Relaxed structures from a DFT study of randomly placed Si vacancies in Ni2Si (Pnma); 3.1 per 100 lattice sites, or 9% of the Si sites

They can include metastable forms, forms that only their symmetry keeps from distorting, and reference structures, such as a clean host or a free molecule. Many lattices were held, and may come from another functional. Learned potentials proposed many of the starting structures, and made any amorphous part.

A periodic cell (128 Ni and 58 Si atoms), relaxed in PBEsol with the lattice free:
186
Lattice="-9.7597 -3.6573 -6.975 -9.7766 3.6592 6.9977 0.007 10.9716 -6.9849" pbc="T T T"
Ni -9.541 6.407 -12.501
Si -8.301 8.269 -11.241
Ni -10.557 4.575 -10.897
Ni -10.571 8.229 -10.896
Ni -8.784 2.682 -9.972
Ni -8.9 6.401 -10.041
Si -11.043 2.712 -9.679
Si -6.272 6.39 -9.652
Si -11.156 6.387 -9.634
Ni -12.409 4.539 -9.034
Ni -7.529 4.607 -8.985
Ni -12.412 8.237 -9.013
Ni -7.53 8.236 -9.007
Ni -9.962 0.959 -8.473
Ni -9.947 4.522 -8.469
Ni -9.967 8.212 -8.462
Ni -5.083 8.249 -8.46
Ni -14.858 8.221 -8.406
Si -3.909 6.38 -7.756
Si -8.763 -0.861 -7.75
Si -13.564 6.415 -7.744
Si -8.804 6.392 -7.723
Si -13.576 10.033 -7.741
Si -8.796 10.027 -7.744
Ni -11.376 2.739 -7.421
Ni -6.711 2.744 -7.446
Ni -6.506 6.38 -7.39
Ni -11.312 6.45 -7.365
Ni -11.317 9.981 -7.376
Ni -16.27 10.056 -7.376
Ni -6.514 10.052 -7.425
Ni -1.744 10.056 -7.448
Ni -8.18 4.531 -6.571
Ni -3.323 8.265 -6.593
Ni -12.981 0.907 -6.54
Ni -8.241 0.956 -6.475
Ni -12.981 4.574 -6.535
Ni -17.926 8.234 -6.521
Ni -12.915 8.222 -6.504
Ni -8.109 8.215 -6.544
Si -10.825 -2.765 -6.204
Si -10.659 0.939 -6.217
Si -5.95 0.982 -6.227
Si -5.897 4.493 -6.231
Si -10.683 4.567 -6.247
Si -15.659 8.208 -6.154
Si -5.829 8.243 -6.234
Si -1.06 8.249 -6.21
Si -15.744 4.58 -6.14
Ni -9.556 -0.959 -5.5
Ni -4.652 2.743 -5.507
Ni -14.412 2.758 -5.53
Ni -9.529 2.772 -5.496
Ni -14.4 6.389 -5.512
Ni -9.544 6.431 -5.495
Ni -4.664 6.371 -5.518
Ni -9.552 10.018 -5.507
Ni -14.427 10.055 -5.528
Ni -4.653 10.05 -5.491
Ni -7.117 -0.86 -4.961
Ni -7.112 2.706 -4.98
Ni -11.971 6.356 -4.978
Ni -11.999 10.099 -4.958
Ni -11.98 -0.914 -4.927
Ni -11.97 2.748 -4.948
Ni -16.867 6.366 -4.934
Ni -7.102 6.396 -4.935
Ni -2.205 6.386 -4.91
Ni -16.866 10.047 -4.9
Ni -7.1 10.041 -4.942
Ni -2.209 10.054 -4.938
Si -13.19 0.928 -4.261
Si -8.333 4.551 -4.297
Si -3.456 4.563 -4.302
Si -13.145 8.2 -4.26
Si -8.404 8.217 -4.294
Si -3.453 8.22 -4.307
Si -8.346 11.876 -4.287
Si -3.454 11.883 -4.304
Si -13.198 4.584 -4.235
Si -18.071 8.182 -4.219
Si -13.217 11.912 -4.244
Ni -10.494 0.912 -3.957
Ni -10.668 8.213 -3.995
Ni -15.47 0.94 -3.882
Ni -5.689 0.911 -3.941
Ni -15.437 4.595 -3.893
Ni -10.591 4.574 -3.921
Ni -5.728 4.558 -3.92
Ni -15.42 8.208 -3.89
Ni -5.713 8.221 -3.916
Ni -15.469 11.895 -3.889
Ni -10.595 11.892 -3.908
Ni -5.724 11.891 -3.92
Ni -8.875 -0.84 -3.075
Ni -8.888 2.678 -3.103
Ni -4.092 2.754 -3.054
Ni -4.07 6.391 -3.066
Ni -13.816 10.046 -3.055
Ni -4.05 10.051 -3.052
Ni -13.819 -0.909 -3.048
Ni -3.991 -0.902 -2.979
Ni -13.851 2.745 -3.038
Ni -13.781 6.401 -2.954
Ni -8.98 6.39 -3.049
Ni -8.948 10.047 -3.047
Si -16.077 -0.906 -2.672
Si -11.135 -0.895 -2.686
Si -6.295 -0.886 -2.713
Si -11.145 2.718 -2.719
Si -6.375 2.698 -2.733
Si -16.136 2.804 -2.698
Si -1.337 2.802 -2.713
Si -16.107 6.383 -2.665
Si -11.276 6.405 -2.701
Si -6.324 6.398 -2.695
Si -11.212 10.036 -2.722
Si -6.32 10.05 -2.695
Ni -2.659 4.579 -2.06
Ni -17.314 0.919 -2.006
Ni -12.423 0.916 -2.023
Ni -7.547 0.903 -1.991
Ni -2.642 0.996 -2.044
Ni -12.423 4.518 -2.005
Ni -7.558 4.563 -2.037
Ni -7.57 8.219 -2.015
Ni -12.452 8.259 -1.989
Ni -12.43 11.84 -2.01
Ni -7.557 11.893 -2.031
Ni -17.317 4.563 -1.921
Ni -9.992 0.908 -1.461
Ni -5.091 0.882 -1.491
Ni -10.024 8.23 -1.473
Ni -14.865 0.913 -1.413
Ni -14.871 4.644 -1.428
Ni -9.998 4.58 -1.436
Ni -5.108 4.576 -1.44
Ni -14.871 8.163 -1.429
Ni -5.103 8.246 -1.415
Ni -10.003 11.892 -1.434
Si -8.745 2.736 -0.821
Si -3.882 2.721 -0.778
Si -13.671 2.793 -0.753
Si -8.804 6.422 -0.755
Si -3.859 6.403 -0.786
Si -8.784 13.721 -0.773
Si -8.8 10.045 -0.741
Ni -11.514 6.419 -0.456
Ni -11.392 2.737 -0.425
Ni -6.477 2.746 -0.418
Ni -16.267 2.762 -0.399
Ni -1.62 2.757 -0.429
Ni -6.53 6.411 -0.418
Ni -11.409 10.052 -0.412
Ni -6.534 10.056 -0.415
Ni -17.936 0.931 0.449
Ni -13.045 0.932 0.444
Ni -8.129 0.912 0.436
Ni -3.323 0.852 0.391
Ni -13.093 4.65 0.426
Ni -8.164 4.572 0.429
Ni -13.062 8.182 0.425
Ni -8.259 8.233 0.533
Si -5.829 0.882 0.742
Si -15.682 0.937 0.832
Si -10.773 0.882 0.787
Si -10.839 4.601 0.774
Si -5.912 4.594 0.817
Si -10.769 8.212 0.795
Ni -9.554 2.746 1.437
Ni -14.436 2.778 1.493
Ni -4.662 2.753 1.463
Ni -9.559 6.354 1.492
Ni -9.56 10.11 1.517
Ni -11.987 2.752 2.031
Ni -7.114 6.45 2.033
Ni -7.111 2.762 2.053
Ni -11.978 6.416 2.058
Si -13.22 4.577 2.72
Si -8.329 4.607 2.725
Ni -10.419 8.237 3.025
Ni -10.592 4.576 3.074
Ni -8.977 2.751 3.926
Ni -8.866 6.47 3.915
Si -11.274 2.753 4.306
Ni -9.998 4.59 5.553

A periodic cell (128 Ni and 58 Si atoms), relaxed in PBEsol with the lattice free:
186
Lattice="4.8806 -10.9834 0.0121 9.7665 7.3246 0.0237 0.034 -0.0002 13.9671" pbc="T T T"
Ni 6.555 -6.398 0.448
Ni 1.63 -2.755 0.428
Ni 6.524 -2.751 0.442
Ni 1.646 0.913 0.43
Ni 11.376 -2.742 0.46
Ni 6.416 0.907 0.504
Ni 11.402 0.93 0.452
Ni 6.421 4.591 0.516
Si 3.891 -6.408 0.796
Si 8.842 -6.391 0.805
Si 13.631 -2.77 0.839
Si 3.887 -2.749 0.785
Si 8.778 -2.741 0.801
Si 3.944 0.925 0.813
Si 8.658 0.94 0.854
Si 8.662 4.559 0.85
Ni 5.124 -8.242 1.461
Ni 5.131 -4.579 1.454
Ni 10.011 -4.531 1.547
Ni 5.113 -0.959 1.479
Ni 9.996 -0.886 1.465
Ni 10.002 2.748 1.46
Ni 5.118 2.753 1.528
Ni 10.007 6.388 1.465
Ni 2.683 -4.573 2.047
Ni 12.435 -4.615 2.049
Ni 7.544 -0.87 2.042
Ni 7.519 2.746 2.016
Ni 7.573 -8.24 2.071
Ni 7.578 -4.567 2.059
Ni 2.682 -0.917 2.052
Ni 12.441 -0.925 2.081
Si 6.363 -6.402 2.722
Si 1.438 -2.746 2.718
Si 6.349 -2.721 2.728
Si 1.47 0.911 2.713
Si 11.203 0.922 2.735
Si 11.227 -2.78 2.764
Ni 9.081 -6.395 3.05
Ni 4.187 0.915 3.05
Ni 4.079 -6.404 3.08
Ni 13.845 -2.762 3.107
Ni 4.079 -2.742 3.082
Ni 8.954 -2.735 3.089
Ni 8.956 0.93 3.09
Ni 8.959 4.572 3.084
Ni 5.72 -8.232 3.932
Ni 5.715 -4.578 3.936
Ni 0.81 -0.908 3.941
Ni 5.762 -0.865 3.904
Ni 5.816 2.75 3.864
Ni 10.715 -4.628 4.001
Ni 10.588 -0.921 3.953
Ni 10.577 2.751 3.971
Si 8.233 2.754 4.232
Si 8.469 -8.217 4.281
Si 3.448 -4.572 4.3
Si 8.465 -4.597 4.303
Si 13.13 -4.6 4.297
Si 3.505 -0.891 4.287
Si 8.293 -0.899 4.279
Si 13.221 -0.914 4.318
Ni 2.252 0.944 4.945
Ni 7.131 -6.41 4.957
Ni 7.114 -2.769 4.96
Ni 2.218 -2.728 4.975
Ni 11.998 -2.716 5.006
Ni 7.093 0.919 4.972
Ni 11.975 0.916 4.999
Ni 7.097 4.556 4.993
Ni 9.58 -6.365 5.516
Ni 9.575 -2.789 5.527
Ni 4.673 0.918 5.544
Ni 9.534 0.912 5.535
Ni 9.532 4.574 5.529
Ni 4.668 -10.061 5.551
Ni 4.663 -6.4 5.574
Ni 4.664 -2.752 5.579
Si 5.918 -8.228 6.211
Si 5.917 -4.577 6.221
Si 0.971 -0.93 6.225
Si 5.922 -0.913 6.182
Si 5.904 2.774 6.164
Si 10.749 -0.935 6.251
Si 10.736 2.744 6.276
Ni 8.184 -8.226 6.577
Ni 3.223 -4.581 6.571
Ni 8.161 -4.579 6.559
Ni 12.946 -4.579 6.552
Ni 3.247 -0.931 6.567
Ni 8.183 -0.926 6.579
Ni 13.015 -0.901 6.598
Ni 8.166 2.751 6.566
Ni 6.545 -6.408 7.445
Ni 11.34 -2.801 7.422
Ni 6.535 -2.736 7.439
Ni 1.624 0.912 7.413
Ni 6.535 0.925 7.422
Ni 6.5 4.611 7.407
Ni 1.518 -2.745 7.503
Ni 11.289 0.904 7.523
Si 3.765 -6.39 7.835
Si 8.847 -6.378 7.769
Si 3.771 -2.767 7.825
Si 8.831 -2.786 7.772
Si 13.581 -2.747 7.802
Si 3.879 0.898 7.789
Si 8.82 0.919 7.808
Si 8.784 4.6 7.792
Ni 5.107 -8.228 8.441
Ni 5.118 -4.578 8.444
Ni 5.123 -0.93 8.437
Ni 5.131 2.74 8.448
Ni 10.024 -4.584 8.51
Ni 9.99 -0.966 8.499
Ni 9.985 2.752 8.529
Ni 9.98 6.463 8.487
Ni 7.56 -8.241 9.031
Ni 2.63 -4.576 8.993
Ni 7.574 -4.574 8.997
Ni 2.661 -0.953 9.009
Ni 7.57 -0.915 9.036
Ni 12.42 -0.893 9.04
Ni 12.446 -4.578 9.053
Ni 7.57 2.769 9.054
Si 6.381 -6.373 9.739
Si 6.39 -2.774 9.742
Si 11.176 -2.753 9.725
Si 1.453 0.892 9.695
Si 6.363 0.921 9.705
Si 6.302 4.605 9.704
Ni 4.107 -2.752 10.047
Ni 9.072 0.904 10.044
Ni 9.1 4.582 10.034
Ni 4.103 -6.402 10.052
Ni 8.908 -6.343 10.078
Ni 8.911 -2.807 10.089
Ni 13.836 -2.742 10.088
Ni 4.079 0.919 10.057
Ni 5.713 -8.235 10.91
Ni 5.673 -4.571 10.928
Ni 0.887 -0.972 10.88
Ni 5.72 -0.909 10.91
Ni 10.656 -0.875 10.904
Ni 10.702 2.734 10.864
Ni 5.744 2.757 10.922
Ni 10.515 -4.58 10.976
Si 3.366 -4.577 11.191
Si 3.419 -0.942 11.231
Si 8.453 2.75 11.246
Si 8.351 -8.201 11.27
Si 13.263 -4.609 11.278
Si 8.394 -0.919 11.261
Si 13.178 -0.888 11.257
Ni 2.233 -2.755 11.948
Ni 2.241 0.927 11.924
Ni 7.142 0.92 11.948
Ni 7.135 -6.36 11.955
Ni 7.146 -2.768 11.958
Ni 12.013 -2.761 11.954
Ni 12.001 0.918 11.98
Ni 7.133 4.565 11.951
Ni 4.688 -10.079 12.53
Ni 4.69 -6.401 12.509
Ni 9.569 -6.44 12.497
Ni 4.691 -2.745 12.508
Ni 9.58 -2.704 12.516
Ni 4.688 0.923 12.503
Ni 9.565 0.923 12.547
Ni 9.562 4.575 12.546
Si 10.822 2.749 13.148
Si 5.933 -8.222 13.18
Si 6.004 -4.575 13.161
Si 10.738 -4.581 13.216
Si 1.051 -0.923 13.154
Si 5.931 -0.919 13.183
Si 10.82 -0.903 13.183
Si 5.9 2.749 13.236
Ni 3.324 -4.579 13.525
Ni 8.262 -4.576 13.495
Ni 3.314 -0.903 13.538
Ni 8.15 2.749 13.548
Ni 8.184 -8.231 13.558
Ni 13.021 -4.588 13.566
Ni 8.175 -0.907 13.562
Ni 13.087 -0.922 13.57

A periodic cell (128 Ni and 58 Si atoms), relaxed in PBEsol with the lattice free:
186
Lattice="-9.7606 -7.3266 0.0282 -9.7594 7.325 0.0281 0.0405 0.0003 -13.9585" pbc="T T T"
Ni -13.085 4.67 -13.586
Ni -8.056 -2.754 -13.501
Ni -2.975 0.835 -13.51
Ni -17.842 0.9 -13.47
Ni -8.01 0.925 -13.469
Ni -13.052 0.968 -13.517
Ni -8.078 4.594 -13.51
Ni -13.113 -2.783 -13.412
Si -5.728 -2.679 -13.236
Si -15.565 0.945 -13.183
Si -10.794 0.938 -13.151
Si -10.837 4.624 -13.235
Si -15.552 -2.799 -13.131
Si -10.84 -2.771 -13.128
Ni -9.544 -4.596 -12.468
Ni -9.53 -0.924 -12.505
Ni -4.65 -0.778 -12.516
Ni -4.681 2.57 -12.517
Ni -14.399 2.783 -12.466
Ni -9.548 2.785 -12.516
Ni -9.547 6.43 -12.464
Ni -14.418 -0.888 -12.446
Ni -12.016 -4.511 -11.95
Ni -2.206 -0.958 -12.023
Ni -7.088 -4.604 -11.907
Ni -7.09 -0.956 -11.944
Ni -16.838 -0.909 -11.865
Ni -11.981 -0.948 -11.93
Ni -11.972 2.758 -11.915
Ni -7.088 2.8 -11.923
Si -3.454 0.927 -11.317
Si -13.241 4.614 -11.314
Si -8.323 4.601 -11.253
Si -8.336 -2.767 -11.247
Si -18.182 0.913 -11.243
Si -13.179 0.9 -11.244
Si -8.258 0.914 -11.248
Ni -10.699 -6.403 -10.995
Ni -5.768 0.914 -10.958
Ni -15.314 -2.757 -10.904
Ni -10.579 -2.758 -10.881
Ni -5.723 -2.746 -10.898
Ni -15.435 0.914 -10.868
Ni -10.551 0.912 -10.88
Ni -10.585 4.585 -10.908
Ni -13.738 -0.971 -10.054
Ni -4.068 -0.903 -10.068
Ni -4.007 2.784 -10.099
Ni -8.975 -4.595 -10.023
Ni -8.946 -0.917 -10.03
Ni -13.787 2.765 -10.036
Ni -8.925 2.755 -10.042
Ni -8.952 6.411 -10.028
Si -11.272 -4.577 -9.725
Si -6.294 -4.586 -9.666
Si -15.994 -0.946 -9.659
Si -11.247 -0.941 -9.701
Si -6.323 -0.901 -9.685
Si -1.457 -0.897 -9.744
Si -11.189 2.756 -9.667
Si -6.256 2.759 -9.701
Ni -12.414 -2.76 -8.959
Ni -7.537 -2.753 -9.008
Ni -17.286 0.895 -9.003
Ni -12.411 0.922 -8.989
Ni -7.534 0.932 -8.992
Ni -2.677 0.91 -9.022
Ni -12.42 4.598 -9.009
Ni -7.518 4.578 -9.011
Ni -9.985 -6.416 -8.454
Ni -14.855 -2.75 -8.401
Ni -5.1 -2.75 -8.417
Ni -9.974 -2.75 -8.417
Ni -14.851 0.918 -8.387
Ni -9.975 0.919 -8.409
Ni -5.107 0.911 -8.43
Ni -9.973 4.577 -8.411
Si -8.749 -4.588 -7.754
Si -13.608 -0.922 -7.766
Si -8.741 -0.919 -7.753
Si -3.87 -0.916 -7.76
Si -8.734 2.747 -7.757
Si -3.851 2.743 -7.804
Si -8.742 6.416 -7.753
Si -13.624 2.753 -7.735
Ni -11.338 -4.598 -7.388
Ni -6.486 -4.577 -7.372
Ni -16.239 -0.914 -7.36
Ni -11.343 -0.915 -7.378
Ni -6.477 -0.92 -7.374
Ni -1.593 -0.911 -7.428
Ni -6.471 2.738 -7.385
Ni -11.359 2.756 -7.372
Ni -13.007 -2.755 -6.519
Ni -8.117 -2.75 -6.532
Ni -17.878 0.919 -6.501
Ni -13.018 0.916 -6.515
Ni -8.115 0.91 -6.528
Ni -3.263 0.919 -6.54
Ni -13.028 4.579 -6.497
Ni -8.121 4.577 -6.531
Si -10.743 -2.757 -6.158
Si -5.85 -2.746 -6.151
Si -10.748 -6.422 -6.137
Si -15.621 -2.752 -6.133
Si -15.613 0.923 -6.129
Si -10.749 0.919 -6.144
Si -5.85 0.907 -6.15
Si -10.751 4.591 -6.13
Ni -9.509 -4.587 -5.497
Ni -14.392 -0.92 -5.485
Ni -9.508 -0.919 -5.497
Ni -4.613 -0.912 -5.46
Ni -9.505 2.749 -5.505
Ni -4.63 2.747 -5.507
Ni -9.495 6.413 -5.487
Ni -14.38 2.746 -5.437
Ni -2.179 -0.924 -4.987
Ni -11.951 -4.594 -4.91
Ni -7.071 -4.584 -4.877
Ni -16.836 -0.911 -4.882
Ni -11.953 -0.911 -4.901
Ni -7.055 -0.919 -4.866
Ni -7.072 2.743 -4.888
Ni -11.941 2.764 -4.912
Si -13.177 -2.756 -4.224
Si -8.305 -2.75 -4.245
Si -18.107 0.899 -4.193
Si -13.166 0.937 -4.204
Si -8.309 0.911 -4.243
Si -3.337 0.87 -4.198
Si -8.335 4.594 -4.228
Si -13.082 4.618 -4.132
Ni -10.576 -2.77 -3.862
Ni -5.609 -2.747 -3.884
Ni -10.571 0.934 -3.853
Ni -5.625 0.903 -3.863
Ni -10.611 -6.494 -3.837
Ni -15.45 -2.753 -3.844
Ni -15.426 0.925 -3.845
Ni -10.587 4.656 -3.839
Ni -8.928 -4.574 -3.02
Ni -13.79 -0.921 -3.006
Ni -8.931 -0.923 -3.018
Ni -8.939 2.743 -3.022
Ni -3.999 2.736 -3.03
Ni -8.971 6.409 -2.982
Ni -3.91 -0.903 -2.917
Ni -13.671 2.77 -2.912
Si -11.188 -4.622 -2.652
Si -11.185 -0.93 -2.662
Si -6.166 -4.551 -2.62
Si -16.064 -0.905 -2.629
Si -6.14 -0.936 -2.598
Si -6.246 2.713 -2.627
Si -11.231 2.799 -2.648
Ni -7.511 -2.738 -2.016
Ni -17.276 0.948 -1.975
Ni -12.388 0.882 -1.963
Ni -7.505 0.887 -2.006
Ni -7.519 4.559 -2.006
Ni -12.408 -2.769 -1.947
Ni -2.609 0.908 -1.944
Ni -12.336 4.669 -1.905
Ni -9.96 -6.382 -1.463
Ni -5.02 -2.725 -1.465
Ni -14.838 -2.784 -1.404
Ni -9.959 -2.732 -1.394
Ni -5.018 0.834 -1.394
Ni -14.827 0.942 -1.421
Ni -9.953 0.922 -1.389
Ni -9.94 4.502 -1.425
Si -8.789 -4.602 -0.711
Si -13.656 -0.918 -0.706
Si -8.682 -0.9 -0.731
Si -3.841 2.634 -0.696
Si -8.678 2.724 -0.738
Si -8.895 6.426 -0.72
Ni -1.576 -0.86 -0.57
Ni -11.321 -4.632 -0.368
Ni -6.507 -4.544 -0.402
Ni -16.298 -0.934 -0.379
Ni -11.396 -0.92 -0.391
Ni -6.452 -0.832 -0.375
Ni -6.437 2.658 -0.378
Ni -11.528 2.751 -0.422
